Relaxed point defects in InGa2Se3 (P-31m)

Each is one defect in a periodic cell, named by the atoms that it adds and removes. Nearby atoms may have rearranged, and its site needn't be the most stable one. Unless it was free, the lattice is the bulk crystal's, which may come from another functional.

Ga in place of one Se atom (Ga17In8Se23, charge -3), loosely relaxed in r2SCAN+rVV10:
48
Lattice="-6.6922 0 8.1703 -6.6922 0 -8.1703 0 -11.5913 0" pbc="T T T"
Ga -6.672 -3.873 -6.953
Ga -6.673 -7.741 -6.947
In -6.27 -0.01 -6.474
Se -7.942 -9.483 -5.797
Se -7.936 -2.128 -5.806
Se -7.628 -5.806 -5.742
Ga -4.194 -0.006 -4.893
Se -2.425 -0.001 -2.65
Se -5.539 -9.49 -2.498
Se -8.857 -7.879 -2.479
Se -2.123 -7.873 -2.504
Se -5.721 -5.787 -2.494
Se -8.858 -3.711 -2.469
Se -2.117 -3.713 -2.509
Se -5.537 -2.09 -2.514
Se -9.119 -0.001 -2.425
In -6.729 -11.589 -1.406
Ga -3.348 -9.694 -1.359
In -10.006 -5.798 -1.378
In -3.318 -5.788 -1.417
Ga -3.351 -1.899 -1.358
Ga -6.73 -7.7 -1.279
Ga -6.723 -3.876 -1.277
Ga -10.025 -9.665 -1.047
Ga -10.016 -1.924 -1.033
Ga -3.29 -9.677 1.105
Ga -3.295 -1.936 1.108
Ga -6.7 -7.728 1.174
Ga -6.699 -3.867 1.178
In -10.085 -5.817 1.33
In -3.289 -5.803 1.3
In -6.674 -0.014 1.316
Ga -10.166 -10.025 1.449
Ga -10.163 -1.594 1.47
Se -4.523 -7.873 2.323
Se -4.523 -3.736 2.336
Se -4.239 -0.009 2.329
Se -7.799 -9.511 2.397
Se -11.231 -7.865 2.412
Se -7.651 -5.802 2.395
Se -11.232 -3.761 2.403
Se -7.787 -2.097 2.42
Se -5.725 -5.8 5.699
Se -5.489 -9.583 5.841
Se -5.483 -2.01 5.863
Ga -6.657 -7.752 6.93
Ga -6.655 -3.852 6.929
In -6.845 -11.585 7.132

Ga in place of one Se atom (Ga17In8Se23, charge +2, atomic moments summing to 0.6 μB), relaxed in r2SCAN+rVV10:
48
Lattice="-6.6922 0 8.1703 -6.6922 0 -8.1703 0 -11.5913 0" pbc="T T T"
Ga -6.725 -7.764 -6.933
Ga -6.758 -3.926 -6.945
In -6.245 -0.169 -6.685
Se -7.766 -9.673 -5.79
Se -7.655 -5.845 -5.675
Se -7.857 -2.08 -5.741
Se -9.098 -0.017 -2.575
Se -5.471 -9.529 -2.471
Se -8.827 -7.858 -2.526
Se -8.864 -3.755 -2.492
Se -2.2 -3.745 -2.452
Se -5.494 -2.079 -2.464
Se -2.182 -7.862 -2.422
Se -5.767 -5.773 -2.422
Se -2.366 -0.003 -2.199
Ga -10.067 -9.672 -1.464
In -10.094 -5.819 -1.406
Ga -10.111 -1.938 -1.433
In -6.718 -0.001 -1.419
Ga -6.701 -7.732 -1.272
In -3.381 -5.796 -1.3
Ga -6.744 -3.832 -1.239
Ga -3.396 -2.037 -1.159
Ga -3.384 -9.573 -1.136
Ga -9.946 -9.36 0.984
Ga -10.196 -2.032 1.034
Ga -6.618 -7.691 1.216
Ga -6.724 -3.842 1.248
Ga -3.321 -9.704 1.311
In -10.013 -5.801 1.318
Ga -3.354 -1.934 1.289
In -6.68 -0.01 1.289
In -3.375 -5.798 1.423
Se -7.954 -9.544 2.405
Se -11.232 -7.916 2.429
Se -7.641 -5.789 2.449
Se -11.273 -3.735 2.399
Se -8.12 -1.94 2.4
Se -4.534 -7.906 2.52
Se -4.597 -3.698 2.503
Se -4.341 -0.022 2.489
Ga -10.005 -11.389 3.448
Se -5.586 -2.104 5.642
Se -5.569 -9.51 5.678
Se -5.787 -5.806 5.683
Ga -6.723 -7.706 6.95
Ga -6.745 -3.899 6.93
In -6.55 -0.018 6.884

Ga in place of one Se atom (Ga17In8Se23, charge -2, atomic moments summing to 0.5 μB), loosely relaxed in r2SCAN+rVV10:
48
Lattice="-6.6922 0 8.1703 -6.6922 0 -8.1703 0 -11.5913 0" pbc="T T T"
Ga -6.682 -7.733 -6.937
Ga -6.679 -3.874 -6.942
In -6.396 -0.002 -6.459
Se -7.961 -9.471 -5.778
Se -7.954 -2.135 -5.785
Se -7.64 -5.802 -5.735
Se -2.44 0 -2.649
Se -5.543 -9.518 -2.506
Se -2.127 -7.869 -2.503
Se -5.745 -5.786 -2.519
Se -2.127 -3.722 -2.503
Se -5.539 -2.079 -2.514
Se -9.143 -11.587 -2.36
Se -8.877 -7.895 -2.445
Se -8.884 -3.691 -2.434
Ga -3.356 -9.687 -1.358
In -10.037 -5.797 -1.379
In -3.344 -5.793 -1.429
Ga -3.358 -1.906 -1.355
In -6.726 -0.004 -1.37
Ga -6.719 -7.707 -1.294
Ga -6.72 -3.875 -1.287
Ga -10.06 -9.656 -1.045
Ga -10.051 -1.922 -1.031
Ga -3.311 -9.686 1.112
Ga -3.312 -1.929 1.116
Ga -6.654 -7.725 1.156
Ga -6.649 -3.889 1.163
In -10.051 -5.812 1.323
In -3.286 -5.801 1.282
In -6.675 -0.006 1.348
Ga -10.089 -9.809 1.461
Ga -10.072 -1.812 1.482
Se -4.505 -7.867 2.328
Se -4.504 -3.741 2.345
Se -7.761 -9.47 2.422
Se -7.62 -5.81 2.374
Se -7.742 -2.137 2.428
Se -4.242 -0.012 2.361
Se -11.243 -7.806 2.46
Se -11.244 -3.813 2.459
Ga -10.792 -0.014 2.942
Se -5.746 -5.797 5.694
Se -5.498 -9.57 5.83
Se -5.493 -2.018 5.856
Ga -6.673 -7.739 6.937
Ga -6.674 -3.861 6.937
In -6.811 -11.581 7.1

Se in place of one In atom (Ga16In7Se25, charge -1), relaxed in r2SCAN+rVV10:
48
Lattice="-6.6922 0 8.1703 -6.6922 0 -8.1703 0 -11.5913 0" pbc="T T T"
Ga -6.716 -7.727 -6.949
Ga -6.771 -3.832 -6.879
Se -6.215 -10.878 -6.682
Se -8.155 -9.377 -5.863
Se -7.937 -2.063 -5.825
Se -7.595 -5.808 -5.658
Se -5.54 -9.557 -2.564
Se -8.841 -3.771 -2.556
Se -8.867 -7.867 -2.507
Se -5.706 -5.817 -2.491
Se -5.499 -2.076 -2.498
Se -9.122 -0.023 -2.523
Se -2.173 -7.887 -2.446
Se -2.168 -3.734 -2.443
Se -2.302 -0.031 -2.199
In -10.074 -5.795 -1.395
In -6.738 -0.019 -1.405
Ga -10.032 -9.667 -1.274
Ga -3.446 -9.642 -1.265
Ga -6.703 -7.75 -1.314
In -3.34 -5.806 -1.315
Ga -6.697 -3.885 -1.299
Ga -9.971 -1.988 -1.285
Ga -3.409 -2.01 -1.162
Ga -9.898 -2.068 1.148
Ga -9.985 -9.673 1.179
Ga -3.55 -9.647 1.161
Ga -6.712 -7.722 1.157
Ga -6.645 -3.929 1.177
In -10.107 -5.819 1.324
Ga -3.347 -2.019 1.28
In -6.723 -0.038 1.324
In -3.278 -5.826 1.419
Se -7.827 -9.495 2.403
Se -11.232 -7.916 2.415
Se -4.63 -7.847 2.44
Se -7.695 -5.819 2.364
Se -11.232 -3.718 2.401
Se -7.8 -2.175 2.423
Se -10.594 -0.114 2.355
Se -4.35 -0.029 2.409
Se -4.577 -3.805 2.482
Se -5.781 -5.78 5.673
Se -5.535 -9.565 5.771
Se -5.564 -2.001 5.957
Ga -6.693 -7.716 6.931
Ga -6.744 -3.923 7.015
In -6.652 -11.522 7.181

Se in place of one In atom (Ga16In7Se25, charge -3), loosely relaxed in r2SCAN+rVV10:
48
Lattice="-6.6922 0 8.1703 -6.6922 0 -8.1703 0 -11.5913 0" pbc="T T T"
Ga -6.783 -7.897 -6.905
Ga -6.801 -3.75 -6.905
Se -7.627 -5.822 -5.813
Se -7.95 -9.577 -5.69
Se -7.947 -2.036 -5.73
Se -5.703 -5.812 -2.57
Se -8.837 -3.759 -2.456
Se -9.104 -0.019 -2.494
Se -5.484 -9.528 -2.446
Se -2.165 -7.926 -2.435
Se -8.839 -7.85 -2.41
Se -2.175 -3.697 -2.442
Se -5.487 -2.073 -2.446
Se -2.411 -0.008 -2.152
In -3.344 -5.811 -1.39
Ga -6.657 -7.699 -1.263
In -10.067 -5.793 -1.334
Ga -6.662 -3.918 -1.285
In -6.726 -0.003 -1.349
Ga -10.04 -9.702 -1.195
Ga -10.057 -1.943 -1.218
Ga -3.406 -9.607 -1.086
Ga -3.406 -2.007 -1.096
Se -12.402 -11.585 0.771
Ga -10.293 -9.922 1.246
Ga -6.664 -7.691 1.194
Ga -6.666 -3.908 1.173
Ga -10.392 -1.654 1.211
In -3.316 -5.814 1.33
Ga -3.337 -1.991 1.348
Ga -3.329 -9.632 1.361
In -10.149 -5.779 1.371
In -6.761 -0.017 1.367
Se -7.859 -9.442 2.302
Se -7.876 -2.173 2.27
Se -11.283 -7.934 2.393
Se -7.709 -5.799 2.389
Se -11.309 -3.658 2.412
Se -4.37 -0.018 2.447
Se -4.57 -7.791 2.468
Se -4.573 -3.829 2.458
Se -10.247 -0.015 2.978
Se -5.453 -9.463 5.623
Se -5.48 -2.163 5.614
Se -5.797 -5.818 5.772
In -6.592 -0.016 6.65
Ga -6.698 -7.807 6.973
Ga -6.707 -3.837 6.971

Se in place of one In atom (Ga16In7Se25, charge -2, atomic moments summing to 0.7 μB), loosely relaxed in r2SCAN+rVV10:
48
Lattice="-6.6922 0 8.1703 -6.6922 0 -8.1703 0 -11.5913 0" pbc="T T T"
Ga -6.79 -7.843 -6.916
Ga -6.79 -3.789 -6.915
Se -7.965 -9.576 -5.77
Se -7.649 -5.814 -5.769
Se -7.958 -2.032 -5.798
Se -5.718 -5.805 -2.561
Se -5.491 -9.532 -2.491
Se -5.491 -2.071 -2.493
Se -9.116 -0.013 -2.489
Se -8.856 -7.873 -2.406
Se -2.164 -7.909 -2.446
Se -8.85 -3.737 -2.434
Se -2.168 -3.71 -2.446
Se -2.352 -0.013 -2.175
In -3.355 -5.809 -1.382
In -6.715 -0.006 -1.392
Ga -6.657 -7.712 -1.283
In -10.077 -5.796 -1.341
Ga -6.659 -3.897 -1.292
Ga -10.058 -9.702 -1.203
Ga -10.059 -1.926 -1.209
Ga -3.412 -9.614 -1.141
Ga -3.414 -2.004 -1.144
Se -12.458 -0.032 1.039
Ga -6.65 -7.691 1.174
Ga -6.655 -3.915 1.166
Ga -10.215 -9.836 1.26
Ga -3.366 -9.633 1.307
In -3.333 -5.81 1.342
Ga -3.373 -1.988 1.302
Ga -10.251 -1.771 1.256
In -6.724 -0.013 1.323
In -10.132 -5.792 1.369
Se -7.856 -9.452 2.286
Se -7.865 -2.158 2.274
Se -11.293 -7.921 2.407
Se -7.695 -5.805 2.378
Se -11.304 -3.69 2.435
Se -4.361 -0.017 2.441
Se -4.574 -7.813 2.47
Se -4.579 -3.805 2.47
Se -10.315 -0.006 2.941
Se -5.488 -9.494 5.684
Se -5.784 -5.81 5.723
Se -5.494 -2.126 5.682
In -6.567 -0.013 6.819
Ga -6.706 -7.757 6.966
Ga -6.707 -3.869 6.965

Se in place of one Ga atom (Ga15In8Se25, charge +1), relaxed in r2SCAN+rVV10:
48
Lattice="-6.6922 0 8.1703 -6.6922 0 -8.1703 0 -11.5913 0" pbc="T T T"
Ga -6.686 -3.784 -6.964
In -6.647 -0.067 -6.861
Se -6.682 -7.722 -6.634
Se -8.054 -9.694 -5.733
Se -7.8 -5.591 -5.67
Se -7.892 -2.058 -5.697
Se -2.419 -11.59 -2.497
Se -5.529 -9.511 -2.511
Se -8.843 -7.876 -2.476
Se -5.773 -5.804 -2.496
Se -8.856 -3.717 -2.48
Se -2.161 -3.703 -2.48
Se -5.5 -2.076 -2.477
Se -9.101 -0.006 -2.493
Se -2.149 -7.87 -2.373
In -10.002 -5.796 -1.362
In -3.393 -5.751 -1.403
In -6.705 -0.003 -1.39
Ga -3.412 -9.694 -1.286
Ga -6.702 -3.861 -1.266
Ga -10.057 -1.934 -1.262
Ga -3.364 -1.923 -1.252
Ga -9.972 -9.676 -1.23
Ga -6.699 -7.734 -1.247
Ga -9.907 -9.722 1.217
Ga -3.478 -9.688 1.154
Ga -6.692 -7.729 1.227
Ga -6.687 -3.852 1.2
Ga -10.046 -1.94 1.205
Ga -3.336 -1.916 1.22
In -9.938 -5.753 1.341
In -3.458 -5.763 1.299
In -6.684 -0.038 1.33
Se -4.54 -7.874 2.432
Se -11.239 -3.735 2.427
Se -4.558 -3.682 2.438
Se -7.909 -2.091 2.421
Se -10.969 -0.001 2.437
Se -7.808 -9.555 2.477
Se -10.885 -7.897 2.525
Se -7.576 -5.777 2.465
Se -4.303 0.001 2.463
Se -5.506 -2.084 5.674
Se -5.491 -9.494 5.842
Se -5.762 -5.804 5.823
In -6.731 -0.038 6.774
Ga -6.729 -3.816 6.927
Ga -6.716 -7.724 6.983

Se in place of one Ga atom (Ga15In8Se25, charge +3), loosely relaxed in r2SCAN+rVV10:
48
Lattice="-6.6922 0 8.1703 -6.6922 0 -8.1703 0 -11.5913 0" pbc="T T T"
Ga -6.648 -3.833 -6.882
In -6.725 -0.02 -6.486
Se -7.85 -9.411 -6.238
Se -7.584 -5.93 -5.751
Se -7.918 -2.118 -5.668
Se -8.796 -7.857 -2.575
Se -5.513 -9.499 -2.509
Se -8.798 -3.731 -2.472
Se -9.06 -0.027 -2.542
Se -2.261 -7.873 -2.386
Se -5.754 -5.767 -2.442
Se -2.161 -3.697 -2.423
Se -5.48 -2.061 -2.42
Se -2.432 -11.588 -2.237
In -6.692 -11.567 -1.356
Ga -9.923 -9.654 -1.365
In -9.967 -5.817 -1.392
Ga -6.688 -7.724 -1.253
In -3.398 -5.723 -1.327
Ga -6.668 -3.844 -1.188
Ga -9.927 -1.928 -1.233
Ga -3.492 -9.657 -1.141
Ga -3.4 -1.993 -1.126
Se -12.758 -6.749 0.736
Ga -9.994 -9.673 1.07
Ga -6.705 -7.746 1.23
Ga -9.935 -1.99 1.224
Ga -3.449 -9.738 1.328
Ga -6.649 -3.847 1.298
Ga -3.423 -1.974 1.331
In -6.734 -11.582 1.38
In -3.417 -5.856 1.388
In -9.849 -5.741 1.363
Se -11.294 -7.885 2.293
Se -10.934 0.001 2.315
Se -11.187 -3.733 2.444
Se -7.982 -9.485 2.452
Se -4.582 -7.914 2.511
Se -7.548 -5.809 2.524
Se -7.861 -2.076 2.526
Se -4.362 -0.045 2.548
Se -4.519 -3.773 2.583
Se -5.681 -5.674 5.608
Se -5.488 -9.564 5.725
Se -5.508 -2.015 5.947
Ga -6.707 -7.661 6.5
In -6.745 -11.526 6.874
Ga -6.753 -3.872 6.984

Se in place of one Ga atom (Ga15In8Se25, charge -1), loosely relaxed in r2SCAN+rVV10:
48
Lattice="-6.6922 0 8.1703 -6.6922 0 -8.1703 0 -11.5913 0" pbc="T T T"
Se -6.653 -7.732 -7.723
Ga -6.775 -4.018 -6.776
In -6.797 -11.37 -6.691
Se -7.892 -2.022 -5.823
Se -8.027 -9.668 -5.26
Se -7.695 -5.616 -5.239
Se -8.781 -7.839 -2.465
Se -5.441 -2.045 -2.452
Se -9.031 -0.08 -2.514
Se -2.342 -11.562 -2.378
Se -2.112 -7.846 -2.427
Se -2.102 -3.74 -2.374
Se -8.775 -3.63 -2.443
Se -5.357 -9.466 -2.347
Se -5.6 -5.764 -2.346
In -10.001 -5.728 -1.478
In -6.655 -11.56 -1.38
Ga -10.004 -9.714 -1.415
Ga -6.636 -7.69 -1.221
Ga -6.645 -3.819 -1.215
Ga -9.99 -1.913 -1.154
Ga -3.307 -1.925 -1.208
Ga -3.198 -9.651 -1.053
In -3.218 -5.785 -1.135
Ga -10.124 -9.707 1.038
Ga -6.709 -7.686 1.213
In -10.115 -5.71 1.227
Ga -6.712 -3.811 1.246
Ga -3.375 -1.919 1.232
In -6.77 -11.567 1.337
Ga -10.061 -1.902 1.287
Ga -3.22 -9.663 1.446
In -3.163 -5.786 1.598
Se -11.52 -7.864 2.007
Se -8.028 -9.444 2.344
Se -11.005 -11.527 2.437
Se -7.737 -5.775 2.389
Se -4.58 -3.691 2.446
Se -4.399 -0.028 2.434
Se -4.594 -7.847 2.458
Se -11.239 -3.716 2.478
Se -7.913 -2.043 2.497
Se -5.381 -9.707 5.382
Se -5.624 -5.608 5.425
Se -5.5 -2.072 5.923
Ga -6.397 -7.725 6.278
In -6.641 -11.487 6.932
Ga -6.668 -3.962 7.063

Se in place of one Ga atom (Ga15In8Se25, charge -3), loosely relaxed in r2SCAN+rVV10:
48
Lattice="-6.6922 0 8.1703 -6.6922 0 -8.1703 0 -11.5913 0" pbc="T T T"
Se -6.478 -7.405 -7.775
Ga -6.801 -3.977 -6.82
In -6.717 -11.252 -6.714
Se -7.864 -1.944 -5.894
Se -8 -9.562 -5.336
Se -7.741 -5.522 -5.235
Se -2.168 -7.896 -2.593
Se -5.449 -2.061 -2.54
Se -2.317 -11.57 -2.416
Se -5.403 -9.532 -2.353
Se -8.814 -7.839 -2.406
Se -5.644 -5.783 -2.376
Se -2.128 -3.755 -2.427
Se -8.827 -3.617 -2.428
Se -9.114 -11.553 -2.349
In -10.073 -5.716 -1.426
In -6.673 -0.03 -1.383
Ga -6.654 -3.813 -1.254
Ga -3.317 -1.933 -1.268
Ga -6.65 -7.725 -1.22
In -3.212 -5.871 -1.25
Ga -10.106 -9.565 -1.15
Ga -3.201 -9.631 -1.128
Ga -10.029 -1.902 -1.14
Ga -6.677 -7.693 1.211
In -10.763 -6.135 1.164
Ga -6.709 -3.898 1.194
Ga -3.348 -1.917 1.181
Ga -10.075 -1.979 1.29
In -6.676 -0.082 1.325
Ga -3.191 -9.633 1.383
Ga -10.105 -9.539 1.368
In -3.094 -5.838 1.483
Se -7.826 -5.803 2.172
Se -4.54 -3.723 2.339
Se -7.802 -9.572 2.356
Se -4.544 -7.832 2.432
Se -11.269 -3.81 2.406
Se -4.316 -0.036 2.411
Se -7.895 -2.114 2.461
Se -10.979 -0.013 2.473
Se -10.927 -7.958 2.922
Se -5.661 -5.561 5.317
Se -5.363 -9.6 5.457
Se -5.522 -2.032 5.905
Ga -6.548 -7.611 6.31
In -6.62 -11.424 6.908
Ga -6.679 -3.991 7.009

Se in place of one Ga atom (Ga15In8Se25, charge +2, atomic moments summing to 0.7 μB), loosely relaxed in r2SCAN+rVV10:
48
Lattice="-6.6922 0 8.1703 -6.6922 0 -8.1703 0 -11.5913 0" pbc="T T T"
Se -6.098 -6.787 -7.412
Ga -6.657 -3.768 -6.889
In -6.722 -11.55 -6.638
Se -7.889 -9.431 -5.907
Se -7.595 -5.867 -5.772
Se -7.898 -2.061 -5.658
Se -5.498 -9.505 -2.477
Se -8.816 -7.877 -2.529
Se -5.759 -5.778 -2.451
Se -8.811 -3.729 -2.457
Se -9.072 -0.023 -2.528
Se -2.254 -7.882 -2.407
Se -2.156 -3.706 -2.435
Se -5.484 -2.066 -2.42
Se -2.413 -0.003 -2.341
In -6.705 -11.574 -1.361
In -9.96 -5.814 -1.36
Ga -9.967 -9.676 -1.326
In -3.389 -5.733 -1.347
Ga -6.688 -7.73 -1.246
Ga -6.676 -3.849 -1.202
Ga -3.372 -1.958 -1.164
Ga -9.985 -1.926 -1.237
Ga -3.44 -9.701 -1.142
Ga -10.022 -9.713 1.12
Ga -6.702 -7.74 1.229
Ga -9.981 -1.952 1.227
Ga -3.374 -9.728 1.332
Ga -6.643 -3.848 1.274
Ga -3.371 -1.946 1.299
In -6.72 -11.581 1.367
In -3.423 -5.867 1.36
In -9.866 -5.72 1.384
Se -11.296 -7.868 2.32
Se -7.97 -9.483 2.443
Se -10.955 0 2.403
Se -4.579 -7.919 2.492
Se -7.544 -5.798 2.52
Se -4.499 -3.758 2.526
Se -11.197 -3.715 2.468
Se -7.87 -2.079 2.484
Se -4.359 -0.041 2.525
Se -5.676 -5.695 5.646
Se -5.494 -9.602 5.712
Se -5.497 -2.052 5.812
Ga -6.698 -7.704 6.483
In -6.737 -0.017 6.899
Ga -6.732 -3.835 6.974

Se in place of one Ga atom (Ga15In8Se25, charge -2, atomic moments summing to 0.6 μB), loosely relaxed in r2SCAN+rVV10:
48
Lattice="-6.6922 0 8.1703 -6.6922 0 -8.1703 0 -11.5913 0" pbc="T T T"
Se -6.525 -7.262 -7.675
Ga -6.761 -4.081 -6.858
In -6.758 -11.361 -6.697
Se -7.857 -2.025 -5.868
Se -7.986 -9.602 -5.355
Se -7.752 -5.55 -5.217
Se -2.184 -7.856 -2.573
Se -5.473 -2.062 -2.499
Se -2.355 -11.568 -2.422
Se -5.422 -9.509 -2.361
Se -8.827 -7.845 -2.434
Se -5.654 -5.773 -2.365
Se -2.135 -3.748 -2.424
Se -8.842 -3.648 -2.424
Se -9.103 -0.009 -2.437
In -10.091 -5.751 -1.41
In -6.694 -0.009 -1.387
Ga -10.059 -9.642 -1.248
Ga -6.674 -7.709 -1.231
In -3.237 -5.83 -1.221
Ga -6.684 -3.822 -1.242
Ga -10.036 -1.907 -1.161
Ga -3.329 -1.929 -1.249
Ga -3.226 -9.625 -1.138
Ga -10.084 -9.629 1.237
Ga -6.678 -7.718 1.206
Ga -6.7 -3.846 1.21
Ga -3.331 -1.921 1.197
In -10.189 -5.903 1.3
Ga -10.074 -1.949 1.275
In -6.691 -0.044 1.324
Ga -3.179 -9.64 1.367
In -3.133 -5.82 1.514
Se -7.689 -5.794 2.346
Se -7.871 -9.538 2.375
Se -4.552 -7.856 2.422
Se -11.25 -3.777 2.432
Se -4.55 -3.705 2.368
Se -4.323 -0.023 2.403
Se -10.985 -11.588 2.458
Se -11.194 -7.935 2.542
Se -7.905 -2.083 2.464
Se -5.656 -5.605 5.384
Se -5.397 -9.628 5.486
Se -5.525 -2.026 5.875
Ga -6.543 -7.672 6.389
In -6.667 -11.467 6.924
Ga -6.677 -3.952 6.991
